Relaxed structures from a DFT study of an adatom of Mo on free-standing monolayer MoS2 (2H) under 4% biaxial tension

They can include metastable forms and reference structures, such as a clean host or a free molecule. Learned potentials proposed many of the starting structures, and made any amorphous part.

A slab (Mo37S72, charge -2, net moment 4 μB), relaxed in r2SCAN+rVV10:
109
Lattice="19.7951 0 0 -9.8976 17.1431 0 0 0 19" pbc="T T F"
S 6.59 1.91 7.625
S 9.892 1.906 7.582
S 13.196 1.9 7.569
S 16.508 1.898 7.592
S 0.036 2.071 7.595
S -1.646 4.848 7.559
S 1.681 4.799 7.625
S 4.953 4.752 7.633
S 8.246 4.763 7.603
S 11.544 4.763 7.58
S 14.849 4.764 7.568
S -3.301 7.648 7.566
S 0.013 7.647 7.582
S 3.312 7.627 7.605
S 6.603 7.615 7.612
S 9.895 7.618 7.603
S 13.192 7.622 7.582
S -4.945 10.481 7.584
S -1.647 10.488 7.574
S 1.65 10.476 7.584
S 4.948 10.461 7.605
S 8.258 10.476 7.634
S 11.539 10.479 7.625
S -3.307 13.338 7.602
S -0.008 13.326 7.575
S 3.283 13.309 7.583
S 6.583 13.288 7.625
S 4.881 16.145 7.562
S 8.129 16.078 7.599
S -1.652 16.185 7.584
S 1.625 16.178 7.567
S 3.304 1.867 7.711
S -6.617 13.349 7.681
S 9.931 13.343 7.71
S -4.974 16.197 7.681
S -8.38 16.263 7.971
Mo 19.383 0.245 9.075
Mo 8.259 2.859 9.116
Mo 11.552 2.853 9.088
Mo 14.848 2.856 9.08
Mo -1.645 2.987 9.092
Mo 3.314 5.748 9.138
Mo 6.608 5.716 9.13
Mo 9.904 5.709 9.109
Mo 13.201 5.711 9.088
Mo -3.303 5.753 9.081
Mo 0 5.768 9.109
Mo -4.944 8.575 9.091
Mo -1.647 8.591 9.09
Mo 1.653 8.588 9.108
Mo 4.95 8.571 9.125
Mo 8.251 8.561 9.13
Mo 11.551 8.559 9.116
Mo -6.571 11.394 9.132
Mo -3.288 11.423 9.102
Mo 0 11.429 9.095
Mo 3.287 11.418 9.109
Mo 6.576 11.399 9.138
Mo -1.64 14.279 9.102
Mo 1.635 14.275 9.09
Mo 4.905 14.259 9.11
Mo -3.257 17.137 9.132
Mo 0 17.136 9.091
Mo 3.265 17.127 9.082
Mo 6.494 17.076 9.094
Mo 1.691 2.941 9.175
Mo 4.968 2.864 9.172
Mo 9.902 11.406 9.172
Mo 8.199 14.201 9.176
Mo -4.913 14.264 9.163
Mo -8.206 14.21 9.288
Mo -6.517 17.14 9.287
S 9.917 1.898 10.611
S 13.202 1.9 10.594
S 16.5 1.904 10.572
S 8.267 4.76 10.633
S 11.562 4.753 10.608
S 14.853 4.76 10.593
S -1.673 4.852 10.618
S -3.301 7.639 10.604
S 3.299 7.648 10.643
S 6.601 7.616 10.643
S 9.908 7.602 10.633
S 13.212 7.605 10.611
S -0.006 7.657 10.62
S -4.918 10.446 10.625
S -1.641 10.479 10.613
S 1.637 10.483 10.623
S 4.923 10.461 10.643
S -3.255 13.308 10.64
S 0.002 13.325 10.613
S 3.265 13.32 10.621
S -1.609 16.179 10.625
S 1.632 16.182 10.604
S 4.863 16.166 10.62
S 3.331 1.95 10.723
S 6.64 1.905 10.652
S -0.024 2.122 10.713
S 4.966 4.785 10.659
S 1.655 4.853 10.657
S 8.236 10.447 10.659
S 11.568 10.438 10.652
S -6.506 13.219 10.696
S 6.523 13.282 10.659
S 9.875 13.277 10.724
S 8.051 16.099 10.716
S -4.806 16.167 10.695
S -7.732 15.891 11.095
Mo -9.667 17.009 11.441

A slab (Mo37S72), relaxed in r2SCAN+rVV10:
109
Lattice="19.7951 0 0 -9.8976 17.1431 0 0 0 19" pbc="T T F"
S -0.003 2.245 7.852
S -7.955 16.018 7.852
S 7.949 16.018 7.852
S 3.328 1.921 8.001
S 6.618 1.908 7.982
S 9.895 1.906 7.981
S 13.172 1.908 7.983
S 16.461 1.922 8.002
S -1.686 4.843 7.983
S 1.681 4.843 7.983
S 4.962 4.776 7.982
S 8.251 4.763 7.98
S 11.539 4.763 7.98
S 14.828 4.776 7.983
S -3.307 7.644 7.975
S -0.003 7.648 7.977
S 3.302 7.644 7.975
S 6.599 7.615 7.98
S 9.895 7.61 7.98
S 13.191 7.615 7.981
S -4.931 10.456 7.975
S -1.646 10.478 7.976
S 1.641 10.478 7.976
S 4.926 10.456 7.974
S 8.239 10.452 7.982
S 11.551 10.452 7.982
S -6.547 13.261 7.982
S -3.275 13.316 7.977
S -0.003 13.324 7.976
S 3.27 13.316 7.977
S 6.541 13.261 7.983
S 9.895 13.294 8.001
S -4.863 16.177 7.983
S -1.626 16.18 7.975
S 1.621 16.18 7.975
S 4.858 16.177 7.983
Mo 19.793 -0.002 8.419
Mo 4.972 2.87 9.499
Mo 8.255 2.862 9.499
Mo 11.535 2.862 9.5
Mo 14.818 2.87 9.5
Mo -1.705 2.96 9.5
Mo 1.7 2.96 9.5
Mo 6.606 5.717 9.499
Mo 9.895 5.712 9.499
Mo 13.183 5.717 9.5
Mo -3.324 5.761 9.5
Mo -0.003 5.765 9.5
Mo 3.319 5.761 9.499
Mo -4.949 8.571 9.499
Mo -1.653 8.587 9.499
Mo 1.648 8.587 9.499
Mo 4.944 8.571 9.499
Mo 8.246 8.557 9.499
Mo 11.544 8.557 9.499
Mo -6.57 11.383 9.499
Mo -3.287 11.417 9.499
Mo -0.003 11.427 9.499
Mo 3.282 11.417 9.499
Mo 6.564 11.383 9.499
Mo 9.895 11.397 9.499
Mo -8.186 14.185 9.499
Mo 8.181 14.186 9.5
Mo -4.906 14.257 9.499
Mo -1.637 14.276 9.499
Mo 1.631 14.276 9.499
Mo 4.9 14.257 9.5
Mo -6.484 17.134 9.5
Mo -3.248 17.136 9.499
Mo -0.003 17.139 9.5
Mo 3.243 17.136 9.5
Mo 6.479 17.134 9.5
Mo 9.895 17.141 10.581
S 3.329 1.921 10.998
S 6.618 1.908 11.016
S 9.895 1.906 11.018
S 13.171 1.908 11.017
S 16.461 1.921 10.999
S -1.686 4.843 11.017
S 1.681 4.843 11.016
S 4.962 4.777 11.016
S 8.251 4.763 11.019
S 11.538 4.763 11.019
S 14.827 4.777 11.017
S -3.307 7.644 11.024
S -0.003 7.648 11.022
S 3.302 7.644 11.024
S 6.599 7.615 11.017
S 9.895 7.61 11.019
S 13.191 7.615 11.018
S -4.931 10.456 11.024
S -1.646 10.478 11.022
S 1.641 10.478 11.022
S 4.926 10.456 11.024
S 8.239 10.452 11.016
S 11.551 10.452 11.016
S -6.546 13.26 11.016
S -3.275 13.316 11.022
S -0.003 13.324 11.022
S 3.27 13.316 11.022
S 6.541 13.26 11.016
S 9.895 13.294 10.998
S -4.863 16.176 11.016
S -1.627 16.18 11.024
S 1.621 16.18 11.024
S 4.858 16.177 11.017
S -0.003 2.245 11.148
S -7.954 16.017 11.148
S 7.95 16.017 11.148

A slab (Mo37S72), relaxed in HSE06:
109
Lattice="19.6581 0 0 -9.829 17.0244 0 0 0 19" pbc="T T F"
S 0 2.242 7.858
S -7.889 15.905 7.855
S 7.893 15.907 7.856
S 3.312 1.913 8.011
S 6.576 1.898 7.99
S 9.829 1.896 7.988
S 13.082 1.898 7.99
S 16.346 1.914 8.01
S 4.931 4.747 7.99
S 8.197 4.733 7.986
S 11.462 4.733 7.987
S 14.728 4.748 7.99
S -1.672 4.812 7.992
S 1.673 4.811 7.991
S -3.28 7.594 7.982
S 0.001 7.597 7.984
S 3.282 7.594 7.981
S 6.556 7.565 7.987
S 9.83 7.56 7.986
S 13.104 7.565 7.987
S -4.893 10.387 7.981
S -1.631 10.408 7.982
S 1.633 10.408 7.982
S 4.894 10.387 7.98
S 8.184 10.381 7.988
S 11.476 10.381 7.988
S -6.498 13.171 7.989
S -3.25 13.227 7.983
S 0.001 13.235 7.982
S 3.251 13.228 7.983
S 6.5 13.172 7.989
S 9.83 13.2 8.008
S -4.826 16.068 7.99
S -1.612 16.071 7.981
S 1.613 16.071 7.981
S 4.828 16.069 7.99
Mo 0.003 0.003 8.432
Mo 8.201 2.845 9.498
Mo 11.457 2.845 9.498
Mo -1.693 2.944 9.501
Mo 1.693 2.943 9.501
Mo 4.942 2.854 9.499
Mo 14.717 2.854 9.499
Mo -3.297 5.726 9.499
Mo 0.001 5.728 9.5
Mo 3.298 5.725 9.499
Mo 6.564 5.681 9.498
Mo 9.829 5.676 9.497
Mo 13.095 5.681 9.498
Mo -4.911 8.515 9.498
Mo -1.638 8.531 9.498
Mo 1.64 8.531 9.498
Mo 4.912 8.515 9.497
Mo 8.192 8.501 9.497
Mo 11.467 8.501 9.497
Mo -6.52 11.307 9.497
Mo -3.261 11.341 9.497
Mo 3.263 11.341 9.497
Mo 6.521 11.307 9.497
Mo 9.83 11.319 9.497
Mo 0.001 11.351 9.497
Mo -8.127 14.087 9.498
Mo 8.129 14.088 9.498
Mo -4.869 14.162 9.498
Mo -1.622 14.18 9.497
Mo 1.623 14.18 9.497
Mo 4.871 14.163 9.497
Mo -6.434 17.019 9.499
Mo -3.222 17.019 9.498
Mo 0.001 17.022 9.498
Mo 3.223 17.019 9.498
Mo 6.436 17.021 9.499
Mo 0.003 0.002 10.568
S 3.313 1.913 10.989
S 6.577 1.897 11.007
S 9.829 1.895 11.008
S 13.081 1.898 11.007
S 16.345 1.914 10.99
S 4.932 4.748 11.008
S 8.197 4.734 11.009
S 11.461 4.734 11.009
S 14.727 4.749 11.008
S -1.672 4.813 11.009
S 1.673 4.813 11.009
S -3.281 7.596 11.015
S 0.001 7.598 11.013
S 3.282 7.595 11.015
S 6.556 7.566 11.007
S 9.829 7.561 11.008
S 13.103 7.566 11.008
S -4.893 10.387 11.014
S -1.631 10.409 11.012
S 1.633 10.409 11.012
S 4.894 10.387 11.013
S 8.184 10.381 11.005
S 11.475 10.381 11.006
S -6.498 13.17 11.007
S -3.25 13.227 11.012
S 0.001 13.235 11.012
S 3.251 13.227 11.011
S 6.5 13.171 11.006
S 9.829 13.199 10.987
S -4.825 16.067 11.007
S -1.611 16.07 11.014
S 1.613 16.07 11.014
S 4.827 16.068 11.007
S 0 2.241 11.145
S -7.888 15.904 11.142
S 7.892 15.906 11.142

A slab (Mo37S72, net moment 4 μB), relaxed in HSE06:
109
Lattice="19.6581 0 0 -9.829 17.0244 0 0 0 19" pbc="T T F"
S 6.558 1.894 7.245
S 9.828 1.896 7.236
S 13.099 1.894 7.245
S 4.919 4.734 7.245
S 8.192 4.73 7.236
S 11.465 4.73 7.236
S 14.739 4.733 7.245
S -3.278 7.57 7.234
S 0 7.566 7.239
S 3.278 7.571 7.234
S 6.556 7.565 7.236
S 9.829 7.565 7.236
S 13.102 7.565 7.236
S -4.912 10.401 7.234
S -1.638 10.404 7.232
S 1.639 10.404 7.232
S 4.912 10.401 7.234
S 8.19 10.398 7.245
S 11.469 10.398 7.245
S -3.277 13.242 7.239
S 0 13.242 7.232
S 3.277 13.242 7.239
S -1.635 16.078 7.234
S 1.634 16.078 7.234
S 0 1.882 7.323
S 3.288 1.899 7.26
S 16.37 1.899 7.26
S -1.647 4.732 7.251
S 1.647 4.732 7.251
S -6.554 13.233 7.251
S 6.555 13.233 7.251
S 9.829 13.228 7.26
S -8.199 16.084 7.323
S -4.908 16.085 7.251
S 4.907 16.085 7.251
S 8.199 16.084 7.323
Mo 9.828 0 8.744
Mo 8.195 2.842 8.747
Mo 11.461 2.841 8.747
Mo 6.558 5.678 8.747
Mo 9.829 5.675 8.745
Mo 13.099 5.677 8.747
Mo -4.914 8.512 8.743
Mo -1.64 8.517 8.743
Mo 1.64 8.517 8.743
Mo 4.915 8.513 8.743
Mo 8.192 8.507 8.747
Mo 11.467 8.506 8.747
Mo -3.273 11.346 8.743
Mo 0 11.35 8.74
Mo 3.274 11.346 8.743
Mo -1.634 14.187 8.743
Mo 1.633 14.187 8.743
Mo 0 0 8.846
Mo 3.319 0.02 8.777
Mo 16.339 0.02 8.777
Mo 4.928 2.846 8.761
Mo 14.729 2.845 8.761
Mo 1.676 2.865 8.777
Mo 17.981 2.865 8.777
Mo -3.283 5.69 8.751
Mo 0 5.682 8.754
Mo 3.282 5.691 8.751
Mo -6.542 11.337 8.751
Mo 6.543 11.337 8.751
Mo 9.83 11.334 8.761
Mo 8.187 14.14 8.777
Mo 11.472 14.14 8.777
Mo -4.909 14.184 8.754
Mo 4.909 14.184 8.754
Mo -3.26 17.022 8.751
Mo 3.259 17.022 8.751
S 3.308 1.911 10.28
S 6.571 1.893 10.259
S 9.828 1.893 10.254
S 13.086 1.893 10.259
S 16.349 1.91 10.28
S 0 1.993 10.314
S 4.925 4.745 10.259
S 8.194 4.732 10.255
S 11.463 4.731 10.255
S 14.733 4.745 10.259
S -1.654 4.763 10.267
S 1.653 4.764 10.267
S -3.278 7.578 10.255
S 0 7.578 10.253
S 3.278 7.579 10.255
S 6.554 7.567 10.254
S 9.829 7.563 10.255
S 13.105 7.566 10.254
S -4.905 10.396 10.255
S -1.636 10.405 10.251
S 1.636 10.405 10.251
S 4.905 10.397 10.255
S 8.183 10.387 10.259
S 11.476 10.387 10.259
S -6.531 13.211 10.267
S -3.266 13.236 10.253
S 0 13.239 10.251
S 3.266 13.236 10.253
S 6.531 13.211 10.267
S 9.829 13.205 10.28
S -8.103 16.028 10.314
S 8.103 16.028 10.314
S -4.878 16.075 10.267
S -1.627 16.074 10.255
S 1.627 16.074 10.255
S 4.877 16.075 10.267
Mo 0 0 11.768

A slab (Mo37S72, net moment 2 μB), relaxed in HSE06:
109
Lattice="19.6581 0 0 -9.829 17.0244 0 0 0 19" pbc="T T F"
S 16.244 1.888 7.435
S -1.66 4.98 7.378
S -3.297 7.688 7.426
S -4.894 10.416 7.439
S -6.458 13.163 7.426
S -7.985 15.935 7.378
S 8.118 15.963 7.435
S 6.533 1.892 7.529
S 9.809 1.895 7.5
S 13.065 1.91 7.49
S 8.156 4.72 7.51
S 11.425 4.727 7.483
S 14.69 4.756 7.467
S 3.266 7.55 7.529
S 6.526 7.542 7.51
S 9.797 7.548 7.481
S 0.018 7.617 7.504
S 13.077 7.574 7.455
S -1.61 10.445 7.459
S 1.653 10.416 7.493
S 4.907 10.385 7.5
S 8.168 10.37 7.483
S 11.459 10.376 7.455
S -3.228 13.246 7.459
S 3.28 13.235 7.489
S 6.548 13.198 7.49
S 9.825 13.183 7.466
S 0.024 13.256 7.479
S -4.862 16.069 7.504
S -1.621 16.087 7.493
S 1.634 16.086 7.489
S 4.875 16.057 7.476
S 4.877 4.708 7.56
S 3.189 1.909 7.682
S 1.609 4.646 7.682
S -0.093 1.838 8.097
Mo 17.676 3.167 8.867
Mo -3.333 5.828 8.929
Mo -8.086 14.062 8.929
Mo 9.942 16.563 8.867
Mo 9.834 0.002 9.007
Mo 13.091 0.004 8.997
Mo 8.184 2.833 9.023
Mo 11.44 2.844 9.006
Mo 14.691 2.855 8.993
Mo 6.536 5.666 9.037
Mo 9.804 5.67 9.001
Mo 13.066 5.695 8.973
Mo -0.05 5.771 9.04
Mo 1.64 8.548 9.021
Mo 4.906 8.51 9.023
Mo 8.174 8.494 9.001
Mo 11.45 8.503 8.971
Mo -4.932 8.554 8.954
Mo -1.65 8.581 8.978
Mo -6.526 11.314 8.954
Mo 6.545 11.324 9.006
Mo 9.827 11.307 8.973
Mo -3.255 11.363 8.967
Mo 0.014 11.373 8.992
Mo 3.28 11.354 9.007
Mo -4.862 14.144 8.978
Mo 8.18 14.134 8.993
Mo -1.612 14.188 8.992
Mo 1.648 14.194 8.998
Mo 4.91 14.174 8.997
Mo -6.495 16.935 9.04
Mo -3.245 17.009 9.021
Mo 6.488 16.988 8.981
Mo 4.934 2.821 9.082
Mo 3.271 5.701 9.082
Mo 1.66 2.851 9.373
Mo -0.812 1.424 10.296
S 9.825 1.89 10.523
S 13.079 1.904 10.508
S 16.402 1.868 10.542
S 8.188 4.727 10.53
S 11.45 4.744 10.504
S 14.72 4.791 10.455
S -1.769 4.908 10.482
S 6.549 7.566 10.53
S 9.823 7.564 10.501
S 13.092 7.585 10.474
S -3.315 7.66 10.477
S -0.034 7.659 10.525
S -4.903 10.411 10.475
S -1.635 10.443 10.496
S 1.639 10.436 10.521
S 4.91 10.402 10.523
S 8.195 10.383 10.504
S 11.476 10.384 10.474
S -6.492 13.162 10.477
S -3.241 13.225 10.496
S 3.281 13.244 10.513
S 6.55 13.214 10.508
S 9.871 13.191 10.455
S 0.017 13.252 10.508
S -8.102 15.876 10.482
S -4.852 16.004 10.525
S -1.61 16.064 10.521
S 1.642 16.082 10.513
S 4.887 16.063 10.503
S 8.18 16.109 10.542
S 3.417 1.777 10.624
S 6.591 1.867 10.552
S 4.921 4.734 10.576
S 1.609 4.909 10.624
S 3.274 7.613 10.552
S 0.689 2.29 11.622

A slab (Mo37S72, charge -1, net moment 5 μB), relaxed in HSE06:
109
Lattice="19.6581 0 0 -9.829 17.0244 0 0 0 19" pbc="T T F"
S 6.556 1.893 7.25
S 9.827 1.893 7.25
S -1.638 4.731 7.25
S 1.641 4.734 7.247
S 4.917 4.728 7.249
S 8.191 4.726 7.25
S 11.465 4.728 7.249
S 14.741 4.734 7.247
S -3.275 7.567 7.244
S -0.001 7.567 7.244
S 3.273 7.562 7.247
S 13.108 7.562 7.247
S -4.913 10.402 7.25
S -1.638 10.402 7.244
S 1.636 10.402 7.25
S -3.271 13.24 7.247
S -0.005 13.24 7.247
S -1.638 16.081 7.249
S 0.008 1.9 7.262
S 3.283 1.896 7.257
S 13.1 1.896 7.257
S 16.374 1.9 7.262
S 6.552 7.559 7.257
S 9.83 7.559 7.256
S 4.911 10.393 7.262
S 8.191 10.387 7.271
S 11.47 10.393 7.262
S -6.542 13.244 7.262
S 3.266 13.244 7.262
S 6.557 13.244 7.329
S 9.824 13.244 7.329
S -8.176 16.087 7.271
S -4.908 16.082 7.257
S 1.632 16.082 7.257
S 4.9 16.087 7.271
S 8.191 16.073 7.329
Mo -1.638 8.512 8.75
Mo 0.04 0.031 8.783
Mo 3.293 0.009 8.77
Mo 6.559 0.003 8.757
Mo 9.823 0.003 8.757
Mo 13.09 0.009 8.77
Mo 16.342 0.031 8.783
Mo -1.638 2.849 8.763
Mo 4.921 2.841 8.757
Mo 8.191 2.837 8.756
Mo 11.461 2.841 8.757
Mo 1.646 2.853 8.76
Mo 14.737 2.853 8.76
Mo -3.277 5.68 8.752
Mo 0.001 5.68 8.752
Mo 3.277 5.675 8.753
Mo 6.553 5.668 8.757
Mo 9.829 5.668 8.757
Mo 13.105 5.675 8.753
Mo -4.91 8.508 8.752
Mo 1.634 8.508 8.752
Mo 4.905 8.498 8.76
Mo 8.191 8.494 8.769
Mo 11.477 8.498 8.76
Mo -6.543 11.344 8.763
Mo -3.271 11.347 8.752
Mo -0.005 11.347 8.752
Mo 3.266 11.343 8.763
Mo 6.546 11.3 8.783
Mo 9.836 11.3 8.783
Mo -8.144 14.206 8.783
Mo -4.897 14.185 8.76
Mo -1.638 14.187 8.753
Mo 1.621 14.185 8.76
Mo 4.868 14.206 8.783
Mo 8.191 14.187 8.843
S 0.014 1.928 10.272
S 3.287 1.906 10.266
S 6.557 1.894 10.263
S 9.825 1.894 10.263
S 13.095 1.906 10.266
S 16.368 1.928 10.272
S -1.638 4.742 10.26
S 1.641 4.741 10.262
S 4.915 4.729 10.262
S 8.191 4.724 10.263
S 11.467 4.729 10.262
S 14.742 4.741 10.262
S 6.545 7.55 10.266
S 9.837 7.55 10.266
S -3.273 7.568 10.258
S -0.003 7.568 10.258
S 3.267 7.558 10.262
S 13.115 7.558 10.262
S -4.903 10.397 10.26
S -1.638 10.4 10.258
S 1.627 10.397 10.26
S 4.89 10.374 10.272
S 8.191 10.367 10.282
S 11.492 10.374 10.272
S -6.514 13.235 10.272
S -3.265 13.237 10.262
S -0.012 13.237 10.262
S 3.238 13.235 10.272
S 6.467 13.192 10.313
S 9.914 13.192 10.313
S -8.159 16.097 10.282
S -4.896 16.08 10.266
S -1.638 16.078 10.262
S 1.62 16.08 10.266
S 4.883 16.097 10.282
S 8.191 16.177 10.313
Mo 8.191 14.187 11.756

A slab (Mo37S72, charge +1, net moment 1 μB), relaxed in rev-vdW-DF2:
109
Lattice="19.7809 0 0 -9.8905 17.1308 0 0 0 19" pbc="T T F"
S -1.621 4.829 7.246
S -8.168 16.168 7.246
S 6.574 1.91 7.309
S 9.881 1.909 7.29
S 13.179 1.924 7.293
S 16.421 1.893 7.264
S 4.926 4.748 7.323
S 8.225 4.757 7.294
S 11.521 4.759 7.281
S 14.814 4.753 7.273
S -3.299 7.639 7.258
S 0.013 7.619 7.294
S 3.292 7.594 7.308
S 6.583 7.601 7.294
S 9.877 7.606 7.278
S 13.176 7.612 7.266
S -4.941 10.472 7.26
S -1.637 10.478 7.271
S 1.658 10.469 7.287
S 4.945 10.458 7.29
S 8.233 10.453 7.281
S 11.532 10.46 7.266
S -6.573 13.31 7.258
S -3.284 13.33 7.271
S 0.013 13.332 7.28
S 3.308 13.325 7.288
S 6.607 13.307 7.293
S 9.874 13.308 7.273
S 8.201 16.13 7.263
S -4.935 16.189 7.295
S -1.643 16.188 7.287
S 1.654 16.189 7.288
S 4.943 16.178 7.29
S 0.01 1.91 7.41
S 3.219 1.937 7.405
S 1.638 4.675 7.405
Mo 18.014 2.911 8.746
Mo 9.879 17.001 8.746
Mo 9.894 0.006 8.818
Mo 13.19 0.011 8.819
Mo 8.238 2.857 8.826
Mo 11.526 2.863 8.82
Mo 14.822 2.872 8.83
Mo -3.312 5.736 8.778
Mo -0.007 5.737 8.846
Mo 6.588 5.707 8.836
Mo 9.881 5.711 8.815
Mo 13.173 5.716 8.803
Mo -4.951 8.573 8.79
Mo -1.651 8.579 8.803
Mo 1.65 8.574 8.826
Mo 4.945 8.561 8.826
Mo 8.237 8.557 8.815
Mo 11.532 8.562 8.798
Mo -6.59 11.413 8.79
Mo -3.292 11.423 8.795
Mo 0.007 11.428 8.808
Mo 3.303 11.421 8.818
Mo 6.594 11.406 8.82
Mo 9.888 11.405 8.803
Mo -8.228 14.25 8.778
Mo -4.935 14.267 8.803
Mo -1.639 14.278 8.808
Mo 1.659 14.282 8.814
Mo 4.956 14.273 8.819
Mo 8.249 14.256 8.829
Mo -6.575 17.112 8.846
Mo -3.289 17.128 8.826
Mo 6.587 17.128 8.818
Mo 4.948 2.856 8.863
Mo 3.298 5.713 8.863
Mo 1.598 2.826 9.038
S 13.171 1.918 10.348
S -1.689 4.787 10.316
S 11.531 4.77 10.344
S 14.826 4.791 10.327
S -3.309 7.627 10.321
S 9.891 7.614 10.339
S 13.183 7.623 10.325
S -4.944 10.47 10.322
S -1.65 10.479 10.331
S 1.649 10.482 10.348
S 8.247 10.456 10.344
S 11.544 10.461 10.325
S -6.589 13.307 10.321
S -3.289 13.317 10.331
S 0.007 13.328 10.339
S 3.304 13.326 10.346
S 6.598 13.303 10.348
S 9.914 13.3 10.327
S -8.239 16.13 10.316
S -1.637 16.173 10.348
S 1.653 16.185 10.346
S 4.942 16.178 10.345
S 3.372 1.85 10.412
S 6.612 1.895 10.367
S 9.886 1.906 10.351
S 16.496 1.879 10.411
S 4.956 4.765 10.388
S 8.244 4.76 10.356
S 1.639 4.852 10.412
S 3.298 7.635 10.367
S 6.596 7.615 10.356
S -0.014 7.65 10.356
S 4.945 10.464 10.351
S -4.921 16.149 10.356
S 8.226 16.202 10.411
Mo 18.943 1.42 10.671
S 0.754 2.341 11.754

A slab (Mo37S72, net moment 4 μB), relaxed in r2SCAN+rVV10:
109
Lattice="19.7951 0 0 -9.8976 17.1431 0 0 0 19" pbc="T T F"
S 3.312 1.912 7.296
S 6.604 1.907 7.283
S 9.898 1.908 7.274
S 13.192 1.907 7.283
S 16.484 1.912 7.296
S -1.657 4.764 7.289
S 1.658 4.765 7.289
S 4.954 4.765 7.283
S 8.25 4.763 7.275
S 11.546 4.763 7.275
S 14.842 4.765 7.283
S -3.3 7.622 7.272
S 0 7.618 7.276
S 3.301 7.622 7.272
S 6.602 7.617 7.274
S 9.898 7.617 7.275
S 13.194 7.617 7.274
S -4.946 10.473 7.272
S -1.649 10.476 7.269
S 1.65 10.476 7.269
S 4.947 10.473 7.272
S 8.248 10.47 7.283
S 11.548 10.47 7.283
S -6.599 13.325 7.289
S -3.299 13.333 7.276
S 0 13.333 7.269
S 3.3 13.333 7.276
S 6.6 13.325 7.288
S 9.898 13.318 7.296
S -4.942 16.196 7.288
S -1.646 16.19 7.272
S 1.646 16.19 7.272
S 4.942 16.196 7.288
S 0 1.896 7.361
S -8.254 16.195 7.361
S 8.256 16.194 7.361
Mo 3.344 0.021 8.822
Mo 9.898 0 8.789
Mo 16.452 0.021 8.822
Mo 1.691 2.884 8.823
Mo 4.963 2.865 8.807
Mo 8.254 2.861 8.794
Mo 11.542 2.861 8.794
Mo 14.833 2.865 8.807
Mo 18.105 2.884 8.823
Mo -3.305 5.729 8.798
Mo 0 5.721 8.801
Mo 3.306 5.729 8.798
Mo 6.605 5.717 8.794
Mo 9.898 5.714 8.792
Mo 13.191 5.717 8.794
Mo -4.948 8.571 8.79
Mo -1.651 8.575 8.789
Mo 1.652 8.575 8.789
Mo 4.95 8.571 8.79
Mo 8.249 8.565 8.794
Mo 11.547 8.564 8.794
Mo -6.588 11.415 8.797
Mo -3.296 11.425 8.789
Mo 0 11.428 8.786
Mo 3.297 11.425 8.789
Mo 6.589 11.415 8.798
Mo 9.898 11.412 8.807
Mo 8.245 14.236 8.822
Mo 11.551 14.236 8.822
Mo -4.942 14.282 8.801
Mo -1.645 14.285 8.789
Mo 1.646 14.285 8.789
Mo 4.943 14.282 8.801
Mo -3.282 17.141 8.797
Mo 3.283 17.141 8.797
Mo 0 -0.001 8.887
S 3.331 1.923 10.334
S 6.617 1.906 10.314
S 9.898 1.905 10.309
S 13.178 1.906 10.314
S 16.464 1.923 10.334
S -1.664 4.796 10.322
S 1.665 4.796 10.322
S 4.96 4.777 10.314
S 8.252 4.764 10.31
S 11.544 4.764 10.31
S 14.836 4.777 10.314
S -3.3 7.63 10.31
S 0 7.63 10.308
S 3.302 7.63 10.31
S 6.599 7.619 10.309
S 9.898 7.614 10.31
S 13.197 7.618 10.309
S -4.939 10.468 10.31
S -1.647 10.477 10.305
S 1.648 10.477 10.305
S 4.94 10.469 10.31
S 8.241 10.459 10.314
S 11.556 10.459 10.314
S -6.576 13.303 10.322
S -3.289 13.327 10.307
S 0 13.331 10.305
S 3.29 13.327 10.308
S 6.577 13.303 10.322
S 9.898 13.296 10.334
S -4.911 16.186 10.322
S -1.638 16.186 10.309
S 1.639 16.186 10.31
S 4.912 16.186 10.322
S 0 2.011 10.381
S -8.154 16.137 10.38
S 8.156 16.137 10.38
Mo 0.001 -0.001 11.731
